Relaxed structures: Im-3m Nb(110) on Im-3m W(110)

1 cell of Nb(110) on 1 of W(110), with [1-11] along [1-1-1]; the film is strained by −4.1% and −4.1% in the plane and +6.7% along its normal. The learned potential PET-MAD placed the film on the substrate, for up to three pairs of terminations. DFT then relaxed up to 6 Å on each side of the interface, with the rest of the substrate held and the rest of the film rigid, and the same atoms of each slab alone.

The interface (Nb5W6), relaxed in r2SCAN+rVV10:
11
Lattice="2.7356 0 0 -0.9119 2.5792 0 0 0 38.4" pbc="T T F"
W 0.913 1.292 7.609
W 0.001 0.001 9.76
W 0.912 1.29 11.988
W 2.734 0.001 14.224
W 0.909 1.291 16.458
W 2.732 0.002 18.675
Nb 0.908 1.292 21.009
Nb 2.73 0.004 23.475
Nb 0.905 1.295 25.938
Nb 2.728 0.005 28.414
Nb 0.906 1.294 30.772

The strained slab of Im-3m Nb(110) alone (Nb5), relaxed in r2SCAN+rVV10:
5
Lattice="2.7356 0 0 -0.9119 2.5792 0 0 0 23.04" pbc="T T F"
Nb 0.906 1.3 6.671
Nb 2.73 0.01 9.077
Nb 0.906 1.299 11.518
Nb 2.73 0.009 13.993
Nb 0.907 1.299 16.352
